Relaxed structures: P42/mnm GeO2(100) on P3121 BaZnO2(10-10)

6 cells of GeO2(100) on 2 of BaZnO2(10-10), with [001] along [1-210]; the film is strained by +1.9% and +1.5% in the plane and −1.8% along its normal. The learned potential PET-MAD placed the film on the substrate, for up to three pairs of terminations. DFT then relaxed up to 6 Å on each side of the interface, with the rest of the substrate held and the rest of the film rigid, and the same atoms of each slab alone.

The interface (24 Ba, 48 Ge, 144 O and 24 Zn atoms), relaxed in r2SCAN+rVV10:
240
Lattice="5.8628 0 0 0 13.4023 0 0 0 51.84" pbc="T T F"
Ba 0.974 6.277 6.769
Ba 0.974 12.978 6.769
O 4.53 0.009 7.253
O 4.53 6.71 7.253
O 2.1 4.282 7.753
O 2.1 10.984 7.753
Ba 3.741 2.219 8.396
Zn 3.482 5.579 8.354
Ba 3.741 8.92 8.396
Zn 3.482 12.28 8.354
O 2.033 0.324 8.972
O 2.033 7.025 8.972
O 4.239 4.763 9.935
O 4.239 11.465 9.935
Ba 1.034 4.463 10.153
Ba 1.034 11.164 10.153
Zn 1.183 1.115 10.493
O 5.344 1.979 10.517
Zn 1.183 7.816 10.493
O 5.344 8.681 10.517
O 2.438 2.486 11.29
O 2.438 9.187 11.29
Zn 4.152 3.363 11.352
Zn 4.152 10.064 11.352
Ba 3.942 0.011 11.712
Ba 3.942 6.713 11.712
O 1.313 6.441 11.962
O 1.313 13.142 11.962
O 5.044 4.189 12.835
O 5.044 10.89 12.835
Ba 0.904 2.234 13.467
Zn 0.501 5.584 13.467
Ba 0.904 8.935 13.467
Zn 0.501 12.286 13.467
O 5.044 0.278 14.099
O 5.044 6.979 14.099
O 1.328 4.746 14.981
O 1.328 11.447 14.981
Ba 3.945 4.467 15.223
Ba 3.945 11.169 15.223
Zn 4.147 1.117 15.572
O 2.423 1.955 15.613
Zn 4.147 7.818 15.572
O 2.423 8.656 15.613
O 5.354 2.512 16.399
Zn 1.215 3.351 16.44
O 5.354 9.213 16.399
Zn 1.215 10.052 16.44
Ba 1.014 0 16.789
Ba 1.014 6.701 16.789
O 4.259 6.423 17.031
O 4.259 13.124 17.031
O 2.112 4.189 17.912
O 2.112 10.89 17.912
Ba 3.836 2.234 18.544
Zn 3.432 5.584 18.544
Ba 3.836 8.935 18.544
Zn 3.432 12.286 18.544
O 2.112 0.278 19.177
O 2.112 6.979 19.177
O 4.259 4.746 20.058
O 4.259 11.447 20.058
Ba 1.014 4.467 20.3
Ba 1.014 11.169 20.3
Zn 1.215 1.117 20.649
Zn 1.215 7.818 20.649
O 5.354 1.955 20.69
O 5.354 8.656 20.69
O 2.47 2.504 21.362
Zn 4.15 3.399 21.545
O 2.416 9.211 21.468
Zn 4.144 10.037 21.521
Ba 3.916 13.396 21.771
Ba 3.998 6.706 21.945
O 1.292 13.092 22.106
O 1.32 6.474 22.179
O 5.022 4.373 22.967
O 4.993 10.825 23.02
Ba 0.828 2.16 23.424
Zn 0.45 12.267 23.642
Zn 0.646 5.531 23.708
Ba 1.013 8.911 23.675
O 4.918 0.195 24.133
O 5.099 7.102 24.566
O 1.688 4.535 24.947
O 1.145 11.188 25.045
Ba 3.744 11.522 25.241
Zn 4.158 1.458 25.348
O 2.341 1.427 25.491
Ba 4.077 4.873 25.553
O 5.387 2.78 25.681
Zn 4.393 8.137 26.01
O 2.818 9.143 26.022
Zn 1.364 2.954 26.085
Zn 1.28 10.102 26.628
O 5.638 9.151 27.306
O 4.264 11.905 27.936
O 4.133 2.973 28.005
O 4.213 7.065 27.974
O 1.365 11.76 27.989
O 1.268 2.892 28.059
O 1.381 7.06 28.073
Ge 5.75 7.969 28.659
Ge 2.795 7.747 28.931
Ge 5.631 3.403 29.019
Ge 2.809 12.336 29.007
Ge 5.732 12.297 28.97
Ge 2.736 3.422 29.089
O 4.207 8.838 29.684
O 1.358 8.887 29.681
O 1.306 13.363 29.721
O 1.292 4.411 29.804
O 4.235 4.415 29.843
O 4.246 13.357 29.773
O 5.708 11.01 30.229
O 2.757 2.071 30.287
O 5.686 2.082 30.264
O 2.794 6.567 30.329
O 5.71 6.598 30.276
O 2.799 11.044 30.262
Ge 1.296 1.213 31.138
Ge 1.29 5.742 31.118
Ge 4.277 5.742 31.139
Ge 1.321 10.103 31.076
Ge 4.244 10.09 31.068
Ge 4.234 1.209 31.15
O 5.712 9.297 31.947
O 2.764 0.364 31.973
O 5.709 0.371 31.975
O 2.775 4.846 31.991
O 5.715 4.848 32.01
O 2.784 9.306 31.968
O 1.303 2.594 32.407
O 4.241 2.597 32.407
O 1.313 7.096 32.422
O 4.246 7.092 32.433
O 1.309 11.543 32.38
O 4.248 11.543 32.385
Ge 2.778 3.447 33.272
Ge 5.709 3.447 33.272
Ge 2.778 7.915 33.272
Ge 5.709 7.915 33.272
Ge 2.778 12.382 33.272
Ge 5.709 12.382 33.272
O 1.312 4.273 34.151
O 4.244 4.273 34.151
O 1.312 8.74 34.151
O 4.244 8.74 34.151
O 1.312 13.208 34.151
O 4.244 13.208 34.151
O 2.778 2.038 34.552
O 5.71 2.038 34.552
O 2.778 6.506 34.552
O 5.71 6.506 34.552
O 2.778 10.973 34.552
O 5.71 10.973 34.552
Ge 1.313 1.214 35.432
Ge 4.244 1.214 35.432
Ge 1.313 5.682 35.432
Ge 4.244 5.682 35.432
Ge 1.313 10.149 35.432
Ge 4.244 10.149 35.432
O 2.778 0.388 36.31
O 5.71 0.388 36.31
O 2.778 4.856 36.31
O 5.71 4.856 36.31
O 2.778 9.323 36.31
O 5.71 9.323 36.31
O 1.312 2.623 36.712
O 4.244 2.623 36.712
O 1.312 7.09 36.712
O 4.244 7.09 36.712
O 1.312 11.558 36.712
O 4.244 11.558 36.712
Ge 2.778 3.447 37.59
Ge 5.709 3.447 37.59
Ge 2.778 7.915 37.59
Ge 5.709 7.915 37.59
Ge 2.778 12.382 37.59
Ge 5.709 12.382 37.59
O 1.312 4.273 38.47
O 4.244 4.273 38.47
O 1.312 8.74 38.47
O 4.244 8.74 38.47
O 1.312 13.208 38.47
O 4.244 13.208 38.47
O 2.778 2.038 38.87
O 5.71 2.038 38.87
O 2.778 6.506 38.87
O 5.71 6.506 38.87
O 2.778 10.973 38.87
O 5.71 10.973 38.87
Ge 1.313 1.214 39.75
Ge 4.244 1.214 39.75
Ge 1.313 5.682 39.75
Ge 4.244 5.682 39.75
Ge 1.313 10.149 39.75
Ge 4.244 10.149 39.75
O 2.778 0.379 40.619
O 5.709 0.379 40.619
O 2.778 4.847 40.619
O 5.709 4.847 40.619
O 2.778 9.314 40.619
O 5.709 9.314 40.619
O 1.312 2.611 41.045
O 4.244 2.611 41.045
O 1.312 7.078 41.045
O 4.244 7.078 41.045
O 1.312 11.546 41.045
O 4.244 11.546 41.045
Ge 2.777 3.448 41.907
Ge 5.709 3.448 41.907
Ge 2.777 7.916 41.907
Ge 5.709 7.916 41.907
Ge 2.777 12.383 41.907
Ge 5.709 12.383 41.907
O 1.31 4.342 42.744
O 4.242 4.342 42.744
O 1.31 8.809 42.744
O 4.242 8.809 42.744
O 1.31 13.277 42.744
O 4.242 13.277 42.744
O 2.778 2.201 43.282
O 5.709 2.201 43.282
O 2.778 6.668 43.282
O 5.709 6.668 43.282
O 2.778 11.136 43.282
O 5.709 11.136 43.282
Ge 1.307 1.128 44.076
Ge 4.238 1.128 44.076
Ge 1.307 5.595 44.076
Ge 4.238 5.595 44.076
Ge 1.307 10.063 44.076
Ge 4.238 10.063 44.076
O 2.772 0.629 45.044
O 5.703 0.629 45.044
O 2.772 5.096 45.044
O 5.703 5.096 45.044
O 2.772 9.564 45.044
O 5.703 9.564 45.044

The strained slab of P42/mnm GeO2(100) alone (48 Ge and 96 O atoms), relaxed in r2SCAN+rVV10:
144
Lattice="5.8628 0 0 0 13.4023 0 0 0 30.24" pbc="T T F"
O 1.334 2.83 6.605
O 4.265 2.83 6.602
O 1.334 7.3 6.606
O 4.264 7.303 6.604
O 1.335 11.767 6.601
O 4.267 11.768 6.603
Ge 2.8 3.333 7.566
Ge 5.73 3.333 7.566
Ge 2.8 7.802 7.569
Ge 5.73 7.802 7.568
Ge 2.8 12.269 7.566
Ge 5.733 12.269 7.567
O 1.335 4.404 8.361
O 4.266 4.405 8.365
O 1.334 8.874 8.363
O 4.266 8.879 8.358
O 1.337 13.338 8.364
O 4.267 13.342 8.36
O 2.801 2.08 8.893
O 5.73 2.08 8.893
O 2.802 6.549 8.895
O 5.729 6.547 8.894
O 2.802 11.017 8.894
O 5.734 11.016 8.894
Ge 1.334 1.19 9.731
Ge 4.266 1.19 9.73
Ge 1.335 5.656 9.73
Ge 4.266 5.657 9.732
Ge 1.337 10.126 9.731
Ge 4.268 10.127 9.73
O 2.8 0.351 10.592
O 5.731 0.352 10.593
O 2.801 4.817 10.592
O 5.73 4.819 10.592
O 2.803 9.289 10.594
O 5.733 9.289 10.593
O 1.335 2.588 11.017
O 4.266 2.588 11.016
O 1.335 7.055 11.017
O 4.266 7.054 11.018
O 1.335 11.524 11.018
O 4.266 11.522 11.018
Ge 2.801 3.425 11.882
Ge 5.732 3.425 11.882
Ge 2.801 7.892 11.882
Ge 5.732 7.892 11.882
Ge 2.801 12.36 11.882
Ge 5.732 12.36 11.882
O 1.335 4.25 12.762
O 4.267 4.25 12.762
O 1.335 8.718 12.762
O 4.267 8.718 12.762
O 1.335 13.185 12.762
O 4.267 13.185 12.762
O 2.801 2.016 13.162
O 5.733 2.016 13.162
O 2.801 6.483 13.162
O 5.733 6.483 13.162
O 2.801 10.951 13.162
O 5.733 10.951 13.162
Ge 1.336 1.191 14.042
Ge 4.267 1.191 14.042
Ge 1.336 5.659 14.042
Ge 4.267 5.659 14.042
Ge 1.336 10.126 14.042
Ge 4.267 10.126 14.042
O 2.801 0.366 14.921
O 5.733 0.366 14.921
O 2.801 4.833 14.921
O 5.733 4.833 14.921
O 2.801 9.301 14.921
O 5.733 9.301 14.921
O 1.335 2.6 15.322
O 4.267 2.6 15.322
O 1.335 7.068 15.322
O 4.267 7.068 15.322
O 1.335 11.535 15.322
O 4.267 11.535 15.322
Ge 2.801 3.425 16.201
Ge 5.732 3.425 16.201
Ge 2.801 7.892 16.201
Ge 5.732 7.892 16.201
Ge 2.801 12.36 16.201
Ge 5.732 12.36 16.201
O 1.335 4.25 17.08
O 4.267 4.25 17.08
O 1.335 8.718 17.08
O 4.267 8.718 17.08
O 1.335 13.185 17.08
O 4.267 13.185 17.08
O 2.801 2.016 17.481
O 5.733 2.016 17.481
O 2.801 6.483 17.481
O 5.733 6.483 17.481
O 2.801 10.951 17.481
O 5.733 10.951 17.481
Ge 1.336 1.191 18.361
Ge 4.267 1.191 18.361
Ge 1.336 5.659 18.361
Ge 4.267 5.659 18.361
Ge 1.336 10.126 18.361
Ge 4.267 10.126 18.361
O 2.801 0.357 19.229
O 5.732 0.357 19.229
O 2.801 4.824 19.229
O 5.732 4.824 19.229
O 2.801 9.291 19.229
O 5.732 9.291 19.229
O 1.335 2.588 19.656
O 4.266 2.588 19.656
O 1.335 7.056 19.656
O 4.266 7.056 19.656
O 1.335 11.523 19.656
O 4.266 11.523 19.656
Ge 2.8 3.426 20.518
Ge 5.732 3.426 20.518
Ge 2.8 7.893 20.518
Ge 5.732 7.893 20.518
Ge 2.8 12.361 20.518
Ge 5.732 12.361 20.518
O 1.333 4.319 21.354
O 4.265 4.319 21.354
O 1.333 8.787 21.354
O 4.265 8.787 21.354
O 1.333 13.254 21.354
O 4.265 13.254 21.354
O 2.801 2.178 21.893
O 5.732 2.178 21.893
O 2.801 6.646 21.893
O 5.732 6.646 21.893
O 2.801 11.113 21.893
O 5.732 11.113 21.893
Ge 1.33 1.105 22.686
Ge 4.261 1.105 22.686
Ge 1.33 5.573 22.686
Ge 4.261 5.573 22.686
Ge 1.33 10.04 22.686
Ge 4.261 10.04 22.686
O 2.795 0.606 23.655
O 5.726 0.606 23.655
O 2.795 5.074 23.655
O 5.726 5.074 23.655
O 2.795 9.541 23.655
O 5.726 9.541 23.655

The interface (24 Ba, 48 Ge, 144 O and 24 Zn atoms), relaxed in r2SCAN+rVV10:
240
Lattice="5.8628 0 0 0 13.4023 0 0 0 51.2" pbc="T T F"
Ba 0.861 4.152 6.726
Ba 0.861 10.853 6.726
O 4.23 4.737 6.765
O 4.23 11.438 6.765
O 5.412 1.936 7.425
O 5.412 8.637 7.425
Zn 1.092 1.004 7.695
Zn 1.092 7.705 7.695
Zn 4.059 3.288 7.999
Zn 4.059 9.989 7.999
O 2.418 2.29 8.183
O 2.418 8.991 8.183
Ba 3.96 6.571 8.393
Ba 3.96 13.272 8.393
O 1.3 6.035 8.504
O 1.3 12.736 8.504
O 4.948 4.135 9.64
O 4.948 10.836 9.64
Zn 0.445 5.524 10.194
Zn 0.445 12.225 10.194
Ba 0.842 2.341 10.332
Ba 0.842 9.042 10.332
O 5.129 0.277 10.886
O 5.129 6.978 10.886
O 1.328 4.746 11.739
O 1.328 11.447 11.739
Ba 3.945 4.467 11.982
Ba 3.945 11.169 11.982
Zn 4.147 1.117 12.331
Zn 4.147 7.818 12.331
O 2.423 1.955 12.372
O 2.423 8.656 12.372
O 5.354 2.512 13.158
Zn 1.215 3.351 13.198
O 5.354 9.213 13.158
Zn 1.215 10.052 13.198
Ba 1.014 0 13.548
Ba 1.014 6.701 13.548
O 4.259 6.423 13.79
O 4.259 13.124 13.79
O 2.112 4.189 14.671
O 2.112 10.89 14.671
Ba 3.836 2.234 15.303
Zn 3.432 5.584 15.303
Ba 3.836 8.935 15.303
Zn 3.432 12.286 15.303
O 2.112 0.278 15.935
O 2.112 6.979 15.935
O 4.259 4.746 16.817
O 4.259 11.447 16.817
Ba 1.014 4.467 17.059
Ba 1.014 11.169 17.059
Zn 1.215 1.117 17.408
O 5.354 1.955 17.449
Zn 1.215 7.818 17.408
O 5.354 8.656 17.449
O 2.423 2.512 18.235
O 2.423 9.213 18.235
Zn 4.147 3.351 18.276
Zn 4.147 10.052 18.276
Ba 3.945 0 18.625
Ba 3.945 6.701 18.625
O 1.328 6.423 18.867
O 1.328 13.124 18.867
O 5.044 4.189 19.748
O 5.044 10.89 19.748
Ba 0.904 2.234 20.381
Zn 0.501 5.584 20.381
Ba 0.904 8.935 20.381
Zn 0.501 12.286 20.381
O 5.056 0.239 20.992
O 5.029 6.959 21.144
O 1.309 4.877 21.947
O 1.359 11.441 21.87
Ba 3.969 4.554 22.136
Ba 3.967 11.218 22.147
Zn 4.142 1.126 22.387
O 2.484 2.001 22.399
O 2.41 8.604 22.546
Zn 4.152 7.868 22.599
O 5.489 2.529 23.065
Zn 1.321 3.378 23.317
O 5.462 9.249 23.284
Zn 1.337 10.089 23.368
Ba 0.954 0.099 23.621
Ba 0.972 6.718 23.798
O 4.255 13.191 23.938
O 2.624 4.196 24.433
O 4.24 6.756 24.363
O 2.437 10.884 24.719
Ba 4.064 2.228 25.236
Zn 3.055 12.6 25.403
Zn 3.227 5.636 25.516
Ba 4.305 9.31 25.527
O 2.095 0.8 25.822
O 1.787 5.969 26.667
O 0.379 12.047 27.343
O 3.396 12.054 27.342
O 0.246 3.212 27.351
O 0.189 7.959 27.447
O 3.315 3.371 27.487
O 3.32 7.979 27.528
Ge 1.754 7.076 28.023
Ge 1.781 2.765 28.277
Ge 1.855 11.655 28.37
Ge 4.749 2.751 28.491
Ge 4.72 7.266 28.474
Ge 4.824 11.634 28.457
O 3.31 1.69 29.131
O 0.318 6.207 29.124
O 3.326 6.163 29.109
O 0.376 1.715 29.185
O 0.383 10.649 29.216
O 3.299 10.655 29.194
O 1.809 4.032 29.637
O 1.856 12.971 29.629
O 4.771 4.023 29.734
O 1.815 8.486 29.685
O 4.787 12.978 29.66
O 4.751 8.517 29.773
Ge 0.39 0.45 30.538
Ge 3.312 0.445 30.523
Ge 0.374 4.945 30.498
Ge 3.291 4.94 30.489
Ge 0.394 9.341 30.548
Ge 3.252 9.343 30.539
O 1.856 1.277 31.376
O 4.771 1.288 31.373
O 1.834 5.751 31.367
O 4.766 5.761 31.381
O 1.833 10.233 31.416
O 4.76 10.23 31.396
O 0.377 3.513 31.808
O 3.292 3.515 31.8
O 0.373 7.975 31.84
O 3.292 7.976 31.839
O 0.377 12.461 31.803
O 3.303 12.462 31.801
Ge 1.837 2.677 32.682
Ge 4.768 2.677 32.682
Ge 1.837 7.145 32.682
Ge 4.768 7.145 32.682
Ge 1.837 11.612 32.682
Ge 4.768 11.612 32.682
O 0.371 1.852 33.562
O 3.302 1.852 33.562
O 0.371 6.319 33.562
O 3.302 6.319 33.562
O 0.371 10.787 33.562
O 3.302 10.787 33.562
O 1.837 4.087 33.962
O 4.768 4.087 33.962
O 1.837 8.554 33.962
O 4.768 8.554 33.962
O 1.837 13.021 33.962
O 4.768 13.021 33.962
Ge 0.371 0.443 34.843
Ge 3.303 0.443 34.843
Ge 0.371 4.911 34.843
Ge 3.303 4.911 34.843
Ge 0.371 9.378 34.843
Ge 3.303 9.378 34.843
O 1.837 1.269 35.721
O 4.768 1.269 35.721
O 1.837 5.737 35.721
O 4.768 5.737 35.721
O 1.837 10.204 35.721
O 4.768 10.204 35.721
O 0.371 3.502 36.122
O 3.302 3.502 36.122
O 0.371 7.969 36.122
O 3.302 7.969 36.122
O 0.371 12.437 36.122
O 3.302 12.437 36.122
Ge 1.837 2.677 37.001
Ge 4.768 2.677 37.001
Ge 1.837 7.145 37.001
Ge 4.768 7.145 37.001
Ge 1.837 11.612 37.001
Ge 4.768 11.612 37.001
O 0.371 1.852 37.88
O 3.302 1.852 37.88
O 0.371 6.319 37.88
O 3.302 6.319 37.88
O 0.371 10.787 37.88
O 3.302 10.787 37.88
O 1.837 4.087 38.281
O 4.768 4.087 38.281
O 1.837 8.554 38.281
O 4.768 8.554 38.281
O 1.837 13.021 38.281
O 4.768 13.021 38.281
Ge 0.371 0.443 39.161
Ge 3.303 0.443 39.161
Ge 0.371 4.911 39.161
Ge 3.303 4.911 39.161
Ge 0.371 9.378 39.161
Ge 3.303 9.378 39.161
O 1.837 1.278 40.029
O 4.768 1.278 40.029
O 1.837 5.746 40.029
O 4.768 5.746 40.029
O 1.837 10.213 40.029
O 4.768 10.213 40.029
O 0.371 3.514 40.456
O 3.302 3.514 40.456
O 0.371 7.981 40.456
O 3.302 7.981 40.456
O 0.371 12.449 40.456
O 3.302 12.449 40.456
Ge 1.836 2.677 41.318
Ge 4.767 2.677 41.318
Ge 1.836 7.144 41.318
Ge 4.767 7.144 41.318
Ge 1.836 11.612 41.318
Ge 4.767 11.612 41.318
O 0.369 1.783 42.154
O 3.301 1.783 42.154
O 0.369 6.251 42.154
O 3.301 6.251 42.154
O 0.369 10.718 42.154
O 3.301 10.718 42.154
O 1.837 3.924 42.693
O 4.768 3.924 42.693
O 1.837 8.392 42.693
O 4.768 8.392 42.693
O 1.837 12.859 42.693
O 4.768 12.859 42.693
Ge 0.365 0.529 43.487
Ge 3.297 0.529 43.487
Ge 0.365 4.997 43.487
Ge 3.297 4.997 43.487
Ge 0.365 9.464 43.487
Ge 3.297 9.464 43.487
O 1.831 1.029 44.455
O 4.762 1.029 44.455
O 1.831 5.496 44.455
O 4.762 5.496 44.455
O 1.831 9.963 44.455
O 4.762 9.963 44.455

The interface (24 Ba, 48 Ge, 144 O and 24 Zn atoms), relaxed in r2SCAN+rVV10:
240
Lattice="5.8628 0 0 0 13.4023 0 0 0 53.76" pbc="T T F"
O 5.218 1.656 7.132
O 5.218 8.357 7.132
Zn 1.134 1.402 7.407
Zn 1.134 8.104 7.407
O 2.515 2.436 8.11
Zn 4.291 2.989 8.063
O 2.515 9.137 8.11
Zn 4.291 9.69 8.063
Ba 3.896 6.457 8.23
Ba 3.896 13.158 8.23
O 1.398 6.549 8.622
O 1.398 13.25 8.622
O 4.978 4.204 9.321
O 4.978 10.905 9.321
Zn 0.502 5.571 9.961
Zn 0.502 12.272 9.961
Ba 0.913 2.254 10.168
Ba 0.913 8.955 10.168
O 4.96 0.233 10.652
O 4.96 6.934 10.652
O 1.249 4.733 11.547
O 1.249 11.434 11.547
Ba 3.94 4.493 11.774
Ba 3.94 11.194 11.774
Zn 4.146 1.11 12.146
Zn 4.146 7.811 12.146
O 2.423 1.955 12.21
O 2.423 8.656 12.21
O 5.354 2.512 12.996
Zn 1.215 3.351 13.037
O 5.354 9.213 12.996
Zn 1.215 10.052 13.037
Ba 1.014 0 13.386
Ba 1.014 6.701 13.386
O 4.259 6.423 13.628
O 4.259 13.124 13.628
O 2.112 4.189 14.509
O 2.112 10.89 14.509
Ba 3.836 2.234 15.142
Zn 3.432 5.584 15.142
Ba 3.836 8.935 15.142
Zn 3.432 12.286 15.142
O 2.112 0.278 15.774
O 2.112 6.979 15.774
O 4.259 4.746 16.655
O 4.259 11.447 16.655
Ba 1.014 4.467 16.897
Ba 1.014 11.169 16.897
Zn 1.215 1.117 17.246
Zn 1.215 7.818 17.246
O 5.354 1.955 17.287
O 5.354 8.656 17.287
O 2.423 2.512 18.073
Zn 4.147 3.351 18.114
O 2.423 9.213 18.073
Zn 4.147 10.052 18.114
Ba 3.945 0 18.463
Ba 3.945 6.701 18.463
O 1.328 6.423 18.705
O 1.328 13.124 18.705
O 5.044 4.189 19.587
O 5.044 10.89 19.587
Ba 0.904 2.234 20.219
Zn 0.501 5.584 20.219
Ba 0.904 8.935 20.219
Zn 0.501 12.286 20.219
O 5.044 0.278 20.851
O 5.044 6.979 20.851
O 1.308 4.727 21.727
O 1.297 11.415 21.739
Ba 3.948 4.449 21.983
Ba 3.946 11.138 21.985
Zn 4.132 1.104 22.307
O 2.427 1.961 22.362
Zn 4.176 7.832 22.351
O 2.451 8.692 22.395
O 5.356 2.473 23.135
Zn 1.196 3.338 23.201
O 5.352 9.205 23.211
Zn 1.208 10.054 23.26
Ba 1.081 6.697 23.538
Ba 1.013 13.384 23.524
O 4.308 6.411 23.707
O 4.214 13.112 23.716
O 2.166 4.139 24.635
O 2.061 10.855 24.786
Ba 3.823 2.218 25.281
Zn 3.605 5.591 25.288
Zn 3.467 12.31 25.314
Ba 3.814 9.009 25.41
O 2.125 0.235 25.861
O 2.257 6.857 25.873
O 4.665 4.434 26.298
O 4.609 11.296 26.407
Ba 1.133 4.822 26.924
Ba 0.99 11.806 27.143
O 2.83 0.399 29.447
O 5.791 0.395 29.432
O 2.77 4.912 29.447
O 2.828 9.422 29.407
O 5.788 9.429 29.408
O 5.764 4.915 29.462
Ge 1.38 0.934 30.449
Ge 4.307 0.907 30.418
Ge 4.269 5.391 30.418
Ge 4.305 9.885 30.409
Ge 1.347 5.436 30.507
Ge 1.378 9.877 30.451
O 2.832 1.997 31.208
O 5.765 1.992 31.198
O 2.831 6.463 31.232
O 5.756 6.47 31.23
O 2.837 10.929 31.23
O 5.77 10.932 31.229
O 4.291 4.129 31.734
O 1.371 8.598 31.74
O 4.301 8.607 31.727
O 1.359 4.128 31.762
O 1.37 13.07 31.761
O 4.304 13.067 31.752
Ge 2.831 3.241 32.603
Ge 5.758 3.241 32.601
Ge 2.839 7.725 32.609
Ge 5.762 7.725 32.608
Ge 2.836 12.184 32.61
Ge 5.767 12.185 32.613
O 1.364 2.398 33.454
O 4.298 2.401 33.451
O 1.369 6.878 33.456
O 4.299 6.882 33.456
O 1.369 11.341 33.463
O 4.301 11.342 33.463
O 2.836 0.181 33.884
O 5.764 0.181 33.888
O 2.833 4.645 33.882
O 5.762 4.647 33.88
O 2.835 9.118 33.88
O 5.766 9.118 33.881
Ge 1.368 1.014 34.762
Ge 4.299 1.014 34.762
Ge 1.368 5.481 34.762
Ge 4.299 5.481 34.762
Ge 1.368 9.949 34.762
Ge 4.299 9.949 34.762
O 2.834 1.839 35.641
O 5.765 1.839 35.641
O 2.834 6.307 35.641
O 5.765 6.307 35.641
O 2.834 10.774 35.641
O 5.765 10.774 35.641
O 1.368 4.072 36.041
O 4.3 4.072 36.041
O 1.368 8.54 36.041
O 4.3 8.54 36.041
O 1.368 13.007 36.041
O 4.3 13.007 36.041
Ge 2.834 3.248 36.922
Ge 5.766 3.248 36.922
Ge 2.834 7.715 36.922
Ge 5.766 7.715 36.922
Ge 2.834 12.183 36.922
Ge 5.766 12.183 36.922
O 1.368 2.422 37.8
O 4.3 2.422 37.8
O 1.368 6.89 37.8
O 4.3 6.89 37.8
O 1.368 11.357 37.8
O 4.3 11.357 37.8
O 2.834 0.19 38.201
O 5.765 0.19 38.201
O 2.834 4.657 38.201
O 5.765 4.657 38.201
O 2.834 9.124 38.201
O 5.765 9.124 38.201
Ge 1.368 1.014 39.08
Ge 4.299 1.014 39.08
Ge 1.368 5.481 39.08
Ge 4.299 5.481 39.08
Ge 1.368 9.949 39.08
Ge 4.299 9.949 39.08
O 2.834 1.839 39.959
O 5.765 1.839 39.959
O 2.834 6.307 39.959
O 5.765 6.307 39.959
O 2.834 10.774 39.959
O 5.765 10.774 39.959
O 1.368 4.072 40.36
O 4.3 4.072 40.36
O 1.368 8.54 40.36
O 4.3 8.54 40.36
O 1.368 13.007 40.36
O 4.3 13.007 40.36
Ge 2.834 3.248 41.24
Ge 5.766 3.248 41.24
Ge 2.834 7.715 41.24
Ge 5.766 7.715 41.24
Ge 2.834 12.183 41.24
Ge 5.766 12.183 41.24
O 1.368 2.413 42.109
O 4.3 2.413 42.109
O 1.368 6.881 42.109
O 4.3 6.881 42.109
O 1.368 11.348 42.109
O 4.3 11.348 42.109
O 2.834 0.177 42.535
O 5.765 0.177 42.535
O 2.834 4.645 42.535
O 5.765 4.645 42.535
O 2.834 9.112 42.535
O 5.765 9.112 42.535
Ge 1.367 1.015 43.397
Ge 4.299 1.015 43.397
Ge 1.367 5.482 43.397
Ge 4.299 5.482 43.397
Ge 1.367 9.95 43.397
Ge 4.299 9.95 43.397
O 2.832 1.908 44.234
O 5.763 1.908 44.234
O 2.832 6.376 44.234
O 5.763 6.376 44.234
O 2.832 10.843 44.234
O 5.763 10.843 44.234
O 1.368 4.235 44.772
O 4.3 4.235 44.772
O 1.368 8.702 44.772
O 4.3 8.702 44.772
O 1.368 13.169 44.772
O 4.3 13.169 44.772
Ge 2.828 3.162 45.566
Ge 5.76 3.162 45.566
Ge 2.828 7.629 45.566
Ge 5.76 7.629 45.566
Ge 2.828 12.097 45.566
Ge 5.76 12.097 45.566
O 1.362 2.663 46.534
O 4.293 2.663 46.534
O 1.362 7.13 46.534
O 4.293 7.13 46.534
O 1.362 11.598 46.534
O 4.293 11.598 46.534
